Relaxed surfaces of Pb4SnTeS4 (R3m)

Miller indices refer to the conventional cell with roughly a = 4.2 Å, c = 51.4 Å. A slab's termination, or an adsorbate's site, needn't be the most stable one. Unless it was free, the lattice is the bulk crystal's, which may come from another functional.

A (1 0 -1 10) slab (16 Pb, 16 S, 4 Sn and 4 Te atoms), relaxed in r2SCAN+rVV10 with the first 20 atoms held:
40
Lattice="4.2031 0 0 0 20.9873 0 0 0 23.6782" pbc="T T F"
Pb 2.102 2.109 10.18
S 0 4.16 10.213
Pb 2.102 6.215 10.245
S 0 8.285 10.265
Pb 2.102 10.338 10.298
S 0 12.42 10.309
Sn 2.102 14.379 10.408
Te 0 20.753 10.353
S 0 16.362 10.49
Pb 2.102 18.407 10.528
Pb 0 4.213 13.15
S 2.102 6.264 13.183
Pb 0 8.319 13.215
S 2.102 10.389 13.235
Te 2.102 1.87 13.323
Pb 0 12.442 13.268
S 2.102 14.525 13.279
Sn 0 16.483 13.378
S 2.102 18.467 13.46
Pb 0 20.511 13.498
Te 2.102 18.612 7.282
Pb 0 20.971 7.303
S 2.102 2.096 7.394
Pb 0 4.151 7.381
S 2.102 6.233 7.455
Pb 0 8.298 7.456
S 2.102 10.378 7.539
Sn 0 12.345 7.589
S 2.102 14.275 7.735
Pb 0 16.309 7.67
Pb 2.102 6.343 16.009
S 0 8.368 16.028
S 0 16.558 16.03
Pb 2.102 10.39 16.055
S 0 12.452 16.05
Pb 2.102 14.479 16.097
Sn 2.102 18.526 16.198
S 0 20.491 16.25
Pb 2.102 1.657 16.366
Te 0 4.011 16.399

A (11-20) slab (20 Pb, 20 S, 5 Sn and 5 Te atoms), relaxed in r2SCAN+rVV10 with the first 10 atoms held:
50
Lattice="7.2799 0 0 2.4266 17.1246 0 0 0 22.8261" pbc="T T F"
Pb 7.28 0.005 11.413
S 2.427 1.66 11.413
Pb 4.853 3.318 11.413
S 7.28 4.995 11.413
Pb 2.427 6.652 11.413
S 4.853 8.345 11.413
Sn 7.28 9.885 11.413
S 2.427 11.456 11.413
Pb 4.853 13.103 11.413
Te 7.28 15.118 11.413
Te 7.317 15.203 6.855
Pb 4.713 12.969 7.126
Pb 9.603 17.075 7.14
S 2.532 1.731 7.262
Pb 4.676 3.256 7.257
S 7.359 5.054 7.304
Pb 2.183 6.566 7.251
Sn 6.959 9.78 7.298
S 4.905 8.396 7.362
S 2.558 11.509 7.362
S 6.049 1.658 9.134
Pb 8.407 13.208 9.081
Te 3.637 15.125 9.135
Pb 6.087 17.058 9.096
Pb 1.187 3.279 9.215
S 3.593 5.009 9.217
S 8.409 8.369 9.17
Sn 3.559 9.916 9.23
S 6.015 11.494 9.189
Pb 6.02 6.625 9.276
Pb 1.187 3.279 13.611
S 3.593 5.009 13.609
Pb 6.02 6.625 13.55
Sn 3.559 9.916 13.596
S 6.015 11.494 13.637
S 6.049 1.658 13.692
S 8.409 8.369 13.656
Pb 8.407 13.208 13.745
Te 3.637 15.125 13.691
Pb 6.087 17.058 13.73
S 7.359 5.054 15.522
S 4.905 8.396 15.464
Sn 6.959 9.78 15.528
S 2.558 11.509 15.464
S 2.532 1.731 15.565
Pb 4.676 3.256 15.569
Pb 2.183 6.566 15.576
Pb 4.713 12.969 15.7
Pb 9.603 17.075 15.686
Te 7.317 15.203 15.972

A (10-17) slab (32 Pb, 32 S, 8 Sn and 8 Te atoms), relaxed in r2SCAN+rVV10 with the first 30 atoms held:
80
Lattice="8.4061 0 0 -2.1015 19.1151 0 0 0 27.4637" pbc="T T F"
Te 0 16.779 11.407
Te 4.203 16.779 11.407
Pb 0 0.005 11.6
Pb 4.203 0.005 11.6
S 2.102 2.026 11.952
S 6.305 2.026 11.952
Pb 0 4.051 12.302
Pb 4.203 4.051 12.302
S 2.102 6.092 12.644
S 6.305 6.092 12.644
Pb 0 8.116 12.995
Pb 4.203 8.116 12.995
S 2.102 10.171 13.329
S 6.305 10.171 13.329
Sn 0 12.09 13.732
Sn 4.203 12.09 13.732
S 2.102 14.037 14.121
S 6.305 14.037 14.121
Pb 0 16.051 14.476
Pb 4.203 16.051 14.476
Te 2.102 18.396 14.668
Te 6.305 18.396 14.668
Pb 2.102 1.622 14.861
Pb 6.305 1.622 14.861
S 0 3.643 15.213
S 4.203 3.643 15.213
Pb 2.102 5.668 15.563
Pb 6.305 5.668 15.563
S 0 7.71 15.905
S 4.203 7.71 15.905
Sn 0.001 8.931 7.508
S 1.945 10.591 7.659
S 6.462 10.592 7.662
Pb 4.207 12.714 7.758
Pb 0 12.663 7.933
Te 2.125 15.082 7.884
Te 6.281 15.081 7.883
Pb 0.007 17.386 8.42
Pb 4.2 17.361 8.403
S 0.015 0.375 8.826
S 4.187 0.37 8.829
Pb 2.092 2.348 9.127
Pb 6.32 2.348 9.134
S -0.009 4.438 9.527
S 4.212 4.429 9.517
Pb 2.141 6.377 9.819
Pb 6.272 6.377 9.816
S 0.006 8.486 10.119
S 4.198 8.482 10.17
Sn 2.189 10.365 10.336
Sn 6.217 10.365 10.339
S 4.206 12.4 10.457
S -0.002 12.431 10.734
Pb 2.092 14.38 11.02
Pb 6.314 14.382 11.017
Pb 2.106 9.807 16.265
Pb 6.301 9.804 16.268
S 4.206 11.793 16.556
S -0.004 11.838 16.742
Sn 2.026 13.864 17.078
Sn 6.384 13.863 17.074
S 0.007 15.758 17.299
S 4.196 15.764 17.367
Pb 2.063 17.884 17.692
Pb 6.342 17.876 17.695
Pb -0.013 3.382 18.026
Pb 4.213 3.375 18.033
Te 2.09 1.041 18.078
Te 6.316 1.016 18.06
S 2.14 5.343 18.36
S 6.267 5.346 18.363
Pb 4.196 7.331 18.679
Pb 0.003 7.354 18.717
S 2.014 9.362 19.079
S 6.393 9.364 19.082
Pb 4.204 11.381 19.402
Pb -0.003 11.284 19.463
S 2.286 13.453 19.712
S 6.122 13.451 19.708
Sn 4.203 15.126 19.961

A (10-14) slab (24 Pb, 24 S, 6 Sn and 6 Te atoms), relaxed in r2SCAN+rVV10 with the first 24 atoms held:
60
Lattice="8.4061 0 0 0 17.799 0 0 0 24.9868" pbc="T T F"
Pb 2.102 0.997 10.712
Pb 6.305 0.997 10.712
S 2.102 9.683 10.773
S 6.305 9.683 10.773
S 0 2.92 11.428
S 4.203 2.92 11.428
Sn 0 11.496 11.52
Sn 4.203 11.496 11.52
Pb 2.102 4.847 12.143
Pb 6.305 4.847 12.143
S 2.102 13.338 12.259
S 6.305 13.338 12.259
S 0 6.791 12.853
S 4.203 6.791 12.853
Pb 0 15.253 12.977
Pb 4.203 15.253 12.977
Pb 2.102 8.716 13.569
Pb 6.305 8.716 13.569
Te 2.102 17.523 13.595
Te 6.305 17.523 13.595
Pb 0 1.99 14.214
Pb 4.203 1.99 14.214
S 0 10.675 14.275
S 4.203 10.675 14.275
Pb 0.005 0.341 7.248
S 0.011 8.691 7.498
S 1.953 1.971 8.035
S 6.44 1.961 8.046
Sn 1.87 10.337 8.157
Sn 6.503 10.334 8.165
Pb 4.214 3.8 8.744
Pb 8.4 3.837 8.694
S 8.385 12.09 8.698
S 4.242 12.422 9.031
S 6.169 5.793 9.396
S 2.21 5.761 9.506
Pb 6.198 14.227 9.525
Pb 2.182 14.189 9.592
Te 4.208 16.515 9.812
Te 0.004 16.622 9.874
Pb 4.216 7.614 10.044
Pb 8.388 7.58 9.97
S 6.29 4 14.922
S 2.102 3.829 14.99
Sn 6.26 12.66 15.055
Sn 2.099 12.657 15.215
Pb 8.297 5.906 15.518
Pb 4.352 5.883 15.572
S 8.279 14.432 15.611
S 4.335 14.438 15.671
S 6.289 7.719 16.188
S 2.106 8.02 16.377
Pb 6.305 16.35 16.399
Pb 2.097 16.771 16.587
Pb 0.15 9.861 16.929
Pb 4.07 9.865 16.927
Te 4.292 1.007 17.26
Te 8.317 1.015 17.278
Pb 2.101 2.987 17.582
S 2.081 11.655 17.561

A (10-17) slab (32 Pb, 32 S, 8 Sn and 8 Te atoms), relaxed in r2SCAN+rVV10 with the first 28 atoms held:
80
Lattice="8.4061 0 0 -2.1015 19.1151 0 0 0 27.4637" pbc="T T F"
S 0 7.71 11.515
S 4.203 7.71 11.515
Pb 2.102 9.733 11.866
Pb 6.305 9.733 11.866
S 0 11.789 12.2
S 4.203 11.789 12.2
Sn 2.102 13.708 12.603
Sn 6.305 13.708 12.603
S 0 15.654 12.992
S 4.203 15.654 12.992
Pb 2.102 17.668 13.347
Pb 6.305 17.668 13.347
Te 2.102 0.898 13.539
Te 6.305 0.898 13.539
Pb 0 3.239 13.732
Pb 4.203 3.239 13.732
S 2.102 5.261 14.084
S 6.305 5.261 14.084
Pb 0 7.286 14.434
Pb 4.203 7.286 14.434
S 2.102 9.327 14.776
S 6.305 9.327 14.776
Pb 0 11.35 15.127
Pb 4.203 11.35 15.127
S 2.102 13.406 15.461
S 6.305 13.406 15.461
Sn 0 15.325 15.864
Sn 4.203 15.325 15.864
Pb -0.023 0.339 7.161
S 1.929 2.062 7.588
S 6.432 2.075 7.597
Pb -0.005 4.071 7.926
Pb 4.211 4.149 7.965
S 6.168 6.152 8.341
S 2.191 6.175 8.351
Pb 0.041 8.145 8.749
Pb 4.214 8.12 8.71
S 1.98 10.186 9.14
S 6.367 10.231 9.147
Sn 0.049 12.046 9.453
Sn 4.323 12.133 9.508
S 2.134 14.013 9.932
S 6.239 13.998 9.934
Te 6.308 18.33 10.078
Pb 0.054 15.929 10.183
Pb 4.171 15.955 10.186
Te 2.073 18.293 10.166
Pb 2.124 1.524 10.351
Pb 6.27 1.512 10.354
S -0.013 3.633 10.705
S 4.199 3.615 10.684
Pb 2.09 5.624 11.126
Pb 6.315 5.628 11.121
S 2.097 17.301 16.416
S 6.305 17.28 16.405
Pb 2.12 0.234 16.689
Pb 6.282 0.225 16.693
Te -0.01 2.568 16.907
Te 4.21 2.602 16.908
Pb 2.032 4.945 17.187
Pb 6.373 4.958 17.186
S 0.026 6.977 17.253
S 4.174 6.907 17.396
Pb 2.047 8.976 17.579
Pb 6.339 8.977 17.595
S -0.06 10.949 17.902
S 4.263 10.948 17.889
Pb 6.278 12.969 18.247
Pb 2.11 12.955 18.266
S 0.11 14.97 18.515
S 4.093 14.968 18.519
Sn 2.082 16.763 19.003
Sn 6.301 17.104 19.134
S -0.149 18.942 19.445
S 4.358 18.949 19.45
Pb 0 1.74 19.859
Pb 4.203 2.374 19.955
Pb 4.197 6.533 20.166
Te 2.023 4.529 20.301
Te 6.382 4.535 20.294

A (10-14) slab (24 Pb, 24 S, 6 Sn and 6 Te atoms), relaxed in r2SCAN+rVV10 with the first 24 atoms held:
60
Lattice="8.4061 0 0 0 17.799 0 0 0 24.9522" pbc="T T F"
Pb 2.102 4.746 10.712
Pb 6.305 4.746 10.712
Te 2.102 13.553 10.738
Te 6.305 13.553 10.738
S 0 6.705 11.418
S 4.203 6.705 11.418
Pb 0 15.819 11.357
Pb 4.203 15.819 11.357
S 2.102 17.742 12.073
S 6.305 17.742 12.073
Sn 2.102 8.518 12.165
Sn 6.305 8.518 12.165
Pb 0 1.869 12.788
Pb 4.203 1.869 12.788
S 0 10.361 12.904
S 4.203 10.361 12.904
S 2.102 3.814 13.498
S 6.305 3.814 13.498
Pb 2.102 12.275 13.622
Pb 6.305 12.275 13.622
Pb 0 5.738 14.214
Pb 4.203 5.738 14.214
Te 0 14.546 14.24
Te 4.203 14.546 14.24
Te 0.004 12.419 6.923
Pb -0.001 3.947 7.457
Pb 1.924 14.601 7.85
Pb 6.457 14.617 7.865
S 1.895 5.7 8.078
S 6.501 5.699 8.092
S 8.404 16.41 8.477
Sn 0.001 7.45 8.7
S 4.223 16.741 8.719
Sn 4.207 7.589 8.873
Pb 6.14 0.816 9.337
Pb 2.217 0.787 9.41
S 2.227 9.336 9.6
S 6.169 9.34 9.576
Pb 8.405 11.308 9.721
S 4.216 2.698 9.946
S 0.002 2.857 9.962
Pb 4.217 11.181 10.128
S 2.097 7.575 14.909
Pb 6.292 16.996 14.872
S 6.292 7.793 15.016
Pb 2.109 16.841 15.242
S 4.304 0.982 15.531
S 8.322 1 15.465
Sn 8.249 9.566 15.512
Sn 4.445 9.538 15.609
Pb 2.103 2.951 16.245
Pb 6.299 2.972 16.182
S 6.294 11.294 16.21
S 2.087 11.754 16.491
S 0.143 4.847 16.882
S 4.069 4.854 16.859
Pb 0.181 13.541 17.134
Pb 4.026 13.521 17.118
Pb 2.096 6.587 17.445
Te 2.097 15.711 18.054

A (10-14) slab (12 Pb, 12 S, 3 Sn and 3 Te atoms), relaxed in r2SCAN+rVV10 with the first 14 atoms held:
30
Lattice="4.2031 0 0 0 17.799 0 0 0 27.1915" pbc="T T F"
S 0 2.92 11.428
Sn 0 11.496 11.52
Pb 2.102 4.847 12.143
S 2.102 13.338 12.259
S 0 6.791 12.853
Pb 0 15.253 12.977
Pb 2.102 8.716 13.569
Te 2.102 17.523 13.595
Pb 0 1.99 14.214
S 0 10.675 14.275
S 2.102 3.913 14.93
Sn 2.102 12.488 15.022
Pb 0 5.839 15.645
S 0 14.331 15.761
Pb 0 0.147 7.261
S 2.102 1.805 7.845
Pb 0 3.93 8.885
S 2.102 5.793 9.368
Te 0 16.329 9.771
Pb 0 7.758 10.193
Pb 2.102 0.649 10.59
S 2.102 9.64 10.873
S 2.102 7.796 16.344
Pb 2.102 16.645 16.625
Pb 0 9.634 16.937
Te 0 0.961 17.421
S 2.102 11.663 17.726
Sn 0 13.377 18.21
S 2.102 15.47 19.304
Pb 0 17.101 19.93

A (0001) slab (8 Pb, 8 S, 2 Sn and 2 Te atoms), relaxed in r2SCAN+rVV10 with the first 10 atoms held:
20
Lattice="4.2031 0 0 0 7.2799 0 0 0 31.5446" pbc="T T F"
Te 0 0 12.443
Te 2.102 3.64 12.443
Pb 0 2.427 14.455
Pb 2.102 6.067 14.455
S 2.102 1.213 16.109
S 0 4.853 16.109
Pb 0 0 17.768
Pb 2.102 3.64 17.768
S 0 2.427 19.445
S 2.102 6.067 19.445
Sn 0 0.104 7.336
S 2.102 6.212 8.605
S 0 2.249 8.669
Pb 2.102 1.28 10.305
Pb 0 4.862 10.45
Pb 0 4.804 21.095
Pb 2.102 1.129 21.221
S 0 0.17 22.884
S 2.102 3.498 22.934
Sn 0 2.308 24.201

A (1 0 -1 10) slab (48 Pb, 48 S, 12 Sn and 12 Te atoms), relaxed in r2SCAN+rVV10 with the first 46 atoms held:
120
Lattice="4.2031 0 0 0 41.9746 0 0 0 32.2784" pbc="T T F"
Sn 2.102 18.531 13.068
Sn 2.102 39.519 13.068
Pb 2.102 1.572 13.188
S 0 20.515 13.15
Pb 2.102 22.56 13.188
S 0 41.502 13.15
Pb 0 8.365 15.81
S 2.102 10.417 15.844
Pb 0 29.353 15.81
S 2.102 31.404 15.844
Pb 0 12.472 15.875
S 2.102 14.542 15.895
Pb 0 16.595 15.928
S 2.102 18.677 15.939
Pb 0 33.459 15.875
S 2.102 35.529 15.895
Pb 0 37.582 15.928
S 2.102 39.665 15.939
Te 2.102 6.023 15.983
Sn 0 20.636 16.038
Te 2.102 27.01 15.983
Sn 0 41.623 16.038
S 2.102 1.632 16.12
S 2.102 22.619 16.12
Pb 0 3.677 16.158
Pb 0 24.664 16.158
Pb 2.102 10.47 18.78
S 0 12.521 18.814
Pb 2.102 14.576 18.845
Pb 2.102 31.457 18.78
S 0 33.509 18.814
Pb 2.102 35.563 18.845
S 0 16.646 18.865
Pb 2.102 18.699 18.898
S 0 20.782 18.909
S 0 37.633 18.865
Pb 2.102 39.686 18.898
S 0 41.769 18.909
Sn 2.102 1.753 19.008
Te 0 8.127 18.953
Sn 2.102 22.74 19.008
Te 0 29.115 18.953
S 0 3.736 19.09
Pb 2.102 5.781 19.128
S 0 24.724 19.09
Pb 2.102 26.768 19.128
S 0 37.858 7.329
Pb 2.102 39.538 7.457
Te 2.102 1.764 9.876
Pb 0 4.184 9.861
S 2.102 6.206 9.938
Pb 0 8.375 9.893
Pb 0 12.526 9.931
Te 2.102 22.754 9.898
Pb 0 25.125 9.859
S 2.102 27.208 9.942
Pb 0 29.3 9.868
Pb 0 33.43 9.881
S 2.102 10.369 9.972
S 2.102 31.365 9.963
S 2.102 35.493 9.964
Sn 0 37.385 9.957
S 2.102 14.538 10.073
Sn 0 16.575 10.111
S 2.102 39.419 10.205
Pb 0 20.495 10.3
Pb 0 41.515 10.338
S 2.102 18.456 10.359
S 0 29.337 12.643
Pb 2.102 6.294 12.695
S 0 8.308 12.683
S 0 12.418 12.69
Pb 2.102 27.295 12.7
Pb 2.102 31.408 12.732
S 0 33.488 12.679
Pb 2.102 10.4 12.755
Pb 2.102 14.487 12.831
S 0 16.54 12.774
Pb 2.102 35.547 12.781
Te 0 3.919 12.911
Te 0 24.922 12.902
S 0 37.654 13.035
Te 2.102 10.416 21.961
Pb 0 37.791 21.96
Pb 0 41.959 22.014
Sn 0 4.033 22.051
S 2.102 6.01 22.093
Pb 0 8.285 22.053
Pb 0 12.759 22.102
S 2.102 14.757 22.089
Pb 0 16.756 22.052
S 2.102 18.909 22.075
Pb 0 20.88 22.053
Te 2.102 31.381 22.063
Pb 0 33.664 22.084
S 2.102 35.832 22.104
S 2.102 39.991 22.099
S 2.102 2.136 22.238
S 2.102 23.067 22.233
Sn 0 24.916 22.215
Pb 0 28.947 22.259
S 2.102 27.017 22.386
Sn 2.102 6.094 24.65
S 0 0.13 24.848
S 0 4.448 24.808
S 0 16.859 24.759
S 0 20.957 24.809
S 0 25.087 24.833
S 0 37.974 24.777
Pb 2.102 1.94 24.944
Pb 2.102 18.683 24.884
Pb 2.102 35.798 24.888
Pb 2.102 39.821 24.859
Pb 2.102 14.479 24.994
Pb 2.102 22.805 24.988
Sn 2.102 26.889 25.018
S 0 29.103 25.01
Te 0 12.314 25.066
Pb 2.102 30.994 25.112
Te 0 33.556 25.186

A (1 0 -1 10) slab (24 Pb, 24 S, 6 Sn and 6 Te atoms), relaxed in r2SCAN+rVV10 with the first 20 atoms held:
60
Lattice="4.2031 0 0 0 20.9873 0 0 0 29.6182" pbc="T T F"
Pb 0 4.213 13.15
S 2.102 6.264 13.183
Pb 0 8.319 13.215
S 2.102 10.389 13.235
Te 2.102 1.87 13.323
Pb 0 12.442 13.268
S 2.102 14.525 13.279
Sn 0 16.483 13.378
S 2.102 18.467 13.46
Pb 0 20.511 13.498
Pb 2.102 6.317 16.12
S 0 8.369 16.154
Pb 2.102 10.424 16.185
S 0 12.493 16.205
Pb 2.102 14.546 16.238
S 0 16.629 16.249
Te 0 3.975 16.293
Sn 2.102 18.588 16.348
S 0 20.571 16.43
Pb 2.102 1.628 16.468
Te 2.102 18.487 7.019
Pb 0 4.021 7.21
Pb 0 16.108 7.242
Pb 0 20.881 7.159
S 2.102 1.943 7.251
S 2.102 6.082 7.305
Pb 0 8.119 7.269
Sn 0 12.114 7.309
S 2.102 10.2 7.381
S 2.102 14.107 7.491
Pb 2.102 1.992 10.03
S 0 4.021 9.977
S 0 8.122 10.034
S 0 12.225 9.954
S 0 16.189 9.984
Pb 2.102 6.09 10.092
Pb 2.102 10.199 10.137
Sn 2.102 14.232 10.088
Pb 2.102 18.24 10.1
Te 0 20.612 10.203
Pb 0 12.679 19.32
Te 2.102 6.194 19.397
Pb 0 8.541 19.428
S 2.102 10.611 19.409
S 2.102 14.756 19.437
Pb 0 16.826 19.407
Pb 0 3.824 19.588
S 2.102 18.888 19.629
Sn 0 20.822 19.607
S 2.102 1.835 19.776
S 0 12.716 22.104
Pb 2.102 10.726 22.182
Pb 2.102 14.75 22.206
S 0 16.785 22.163
S 0 20.885 22.21
S 0 3.881 22.347
Sn 2.102 1.915 22.412
Pb 2.102 5.977 22.441
Pb 2.102 18.824 22.366
Te 0 8.352 22.548
